Relaxed structures: P63/mmc Mo2GaC(0001) on Fm-3m TaN(100)

8 cells of Mo2GaC(0001) on 7 of TaN(100), with [11-20] along [011]; the film is strained by +2.9% and +1.9% in the plane and −3.2% along its normal. The learned potential PET-MAD placed the film on the substrate, for up to three pairs of terminations. DFT then relaxed up to 6 Å on each side of the interface, with the rest of the substrate held and the rest of the film rigid, and the same atoms of each slab alone.

The interface (16 C, 16 Ga, 32 Mo, 42 N and 42 Ta atoms), relaxed in r2SCAN+rVV10:
148
Lattice="3.1032 0 0 0 21.7221 0 0 0 38.4" pbc="T T F"
N 2.826 3.003 6.884
N 2.826 6.106 6.884
N 2.826 9.209 6.884
N 2.826 12.312 6.884
N 2.826 15.415 6.884
N 2.826 18.518 6.884
N 2.826 21.622 6.884
Ta 1.272 1.448 7.245
Ta 1.272 4.551 7.245
Ta 1.272 7.654 7.245
Ta 1.272 10.757 7.245
Ta 1.272 13.86 7.245
Ta 1.272 16.963 7.245
Ta 1.272 20.067 7.245
Ta 2.865 3.025 9.17
Ta 2.865 6.128 9.17
Ta 2.865 9.231 9.17
Ta 2.865 12.334 9.17
Ta 2.865 15.437 9.17
Ta 2.865 18.54 9.17
Ta 2.865 21.644 9.17
N 1.314 1.476 9.421
N 1.314 4.58 9.421
N 1.314 7.683 9.421
N 1.314 10.786 9.421
N 1.314 13.889 9.421
N 1.314 16.992 9.421
N 1.314 20.095 9.421
N 2.802 3.011 11.425
N 2.802 6.114 11.425
N 2.802 9.217 11.425
N 2.802 12.32 11.425
N 2.802 15.423 11.425
N 2.802 18.526 11.425
N 2.802 21.629 11.425
Ta 1.259 1.462 11.636
Ta 1.259 4.565 11.636
Ta 1.259 7.668 11.636
Ta 1.259 10.771 11.636
Ta 1.259 13.874 11.636
Ta 1.259 16.978 11.636
Ta 1.259 20.081 11.636
Ta 3.093 6.121 13.598
Ta 3.067 12.224 13.588
Ta 3.023 18.487 13.617
Ta 3.064 21.679 13.627
N 1.521 1.511 13.724
N 1.543 7.69 13.701
N 1.473 13.822 13.705
N 1.541 4.569 13.777
N 1.54 10.739 13.799
Ta 2.989 15.452 13.765
N 1.481 20.092 13.861
Ta 3.059 3.024 13.999
Ta 3.068 9.219 13.973
N 1.452 16.996 13.994
Ta 1.414 13.959 15.805
N 2.978 18.537 15.778
N 2.974 21.669 15.828
Ta 1.358 1.538 15.916
Ta 1.363 4.503 15.907
N 2.961 6.127 15.944
Ta 1.359 7.744 15.871
Ta 1.342 10.687 15.905
N 2.975 12.3 15.854
N 2.972 15.558 16.144
Ta 1.417 20.001 16.08
N 2.912 3.058 16.243
N 2.904 9.234 16.223
Ta 1.419 17.158 16.381
N 1.411 13.65 17.871
N 1.392 1.556 18.044
N 1.39 7.666 17.968
N 1.424 20.558 17.955
N 1.396 4.685 18.256
N 1.394 10.71 18.27
Ta 2.966 15.083 18.436
Ta 2.955 3.101 18.504
Ta 2.949 6.239 18.477
Ta 2.945 9.122 18.498
Ta 2.95 12.227 18.457
N 1.411 16.627 18.468
Ta 2.969 0.133 18.707
Ta 1.408 18.691 18.831
Mo 1.391 4.964 20.518
Mo 1.397 10.558 20.545
Mo 1.405 16.111 20.61
Mo 2.953 13.296 20.908
Mo 2.949 2.347 21.03
Mo 2.95 7.826 20.971
Mo 2.953 18.803 20.988
Mo 1.394 21.459 21.083
C 2.949 5.922 21.836
C 2.949 11.444 21.881
C 2.954 16.938 21.915
C 1.398 3.325 22.036
C 1.399 8.795 21.971
C 1.402 14.239 21.957
C 2.948 0.578 22.22
C 1.4 19.652 22.173
Mo 2.95 4.293 23.121
Mo 1.399 6.832 23.062
Mo 2.95 9.761 23.071
Mo 1.398 12.337 23.064
Mo 2.954 15.182 23.056
Mo 1.401 17.737 23.145
Mo 1.398 1.535 23.261
Mo 2.952 20.492 23.301
Ga 2.95 2.421 25.196
Ga 1.399 5.136 25.196
Ga 2.95 7.851 25.196
Ga 1.399 10.567 25.196
Ga 2.95 13.282 25.196
Ga 1.399 15.997 25.196
Ga 2.95 18.713 25.196
Ga 1.399 21.428 25.196
Mo 1.402 1.511 27.221
Mo 2.954 4.226 27.221
Mo 1.402 6.941 27.221
Mo 2.954 9.656 27.221
Mo 1.402 12.372 27.221
Mo 2.954 15.087 27.221
Mo 1.402 17.802 27.221
Mo 2.954 20.518 27.221
C 2.952 0.604 28.358
C 1.4 3.319 28.358
C 2.952 6.035 28.358
C 1.4 8.75 28.358
C 2.952 11.465 28.358
C 1.4 14.18 28.358
C 2.952 16.896 28.358
C 1.4 19.611 28.358
Mo 2.955 2.412 29.487
Mo 1.403 5.127 29.487
Mo 2.955 7.842 29.487
Mo 1.403 10.557 29.487
Mo 2.955 13.273 29.487
Mo 1.403 15.988 29.487
Mo 2.955 18.703 29.487
Mo 1.403 21.419 29.487
Ga 1.402 1.511 31.537
Ga 2.953 4.226 31.537
Ga 1.402 6.942 31.537
Ga 2.953 9.657 31.537
Ga 1.402 12.372 31.537
Ga 2.953 15.088 31.537
Ga 1.402 17.803 31.537
Ga 2.953 20.518 31.537

The strained slab of P63/mmc Mo2GaC(0001) alone (16 C, 16 Ga and 32 Mo atoms), relaxed in r2SCAN+rVV10:
64
Lattice="3.1032 0 0 0 21.7221 0 0 0 24" pbc="T T F"
Mo 2.848 2.448 6.699
Mo 1.296 5.163 6.699
Mo 2.848 7.878 6.699
Mo 1.296 10.594 6.699
Mo 2.848 13.309 6.699
Mo 1.296 16.024 6.699
Mo 2.848 18.739 6.699
Mo 1.296 21.455 6.699
C 2.848 0.647 7.755
C 1.296 3.362 7.755
C 2.848 6.077 7.755
C 1.296 8.793 7.755
C 2.848 11.508 7.755
C 1.296 14.223 7.755
C 2.848 16.938 7.755
C 1.296 19.654 7.755
Mo 1.296 1.557 8.925
Mo 2.848 4.272 8.925
Mo 1.296 6.987 8.925
Mo 2.848 9.703 8.925
Mo 1.296 12.418 8.925
Mo 2.848 15.133 8.925
Mo 1.296 17.848 8.925
Mo 2.848 20.564 8.925
Ga 2.847 2.467 10.947
Ga 1.295 5.182 10.947
Ga 2.847 7.897 10.947
Ga 1.295 10.612 10.947
Ga 2.847 13.328 10.947
Ga 1.295 16.043 10.947
Ga 2.847 18.758 10.947
Ga 1.295 21.473 10.947
Mo 1.299 1.556 12.972
Mo 2.85 4.272 12.972
Mo 1.299 6.987 12.972
Mo 2.85 9.702 12.972
Mo 1.299 12.417 12.972
Mo 2.85 15.133 12.972
Mo 1.299 17.848 12.972
Mo 2.85 20.563 12.972
C 2.849 0.65 14.109
C 1.297 3.365 14.109
C 2.849 6.08 14.109
C 1.297 8.796 14.109
C 2.849 11.511 14.109
C 1.297 14.226 14.109
C 2.849 16.941 14.109
C 1.297 19.657 14.109
Mo 2.851 2.457 15.238
Mo 1.3 5.173 15.238
Mo 2.851 7.888 15.238
Mo 1.3 10.603 15.238
Mo 2.851 13.318 15.238
Mo 1.3 16.034 15.238
Mo 2.851 18.749 15.238
Mo 1.3 21.464 15.238
Ga 1.298 1.557 17.288
Ga 2.85 4.272 17.288
Ga 1.298 6.987 17.288
Ga 2.85 9.703 17.288
Ga 1.298 12.418 17.288
Ga 2.85 15.133 17.288
Ga 1.298 17.848 17.288
Ga 2.85 20.564 17.288
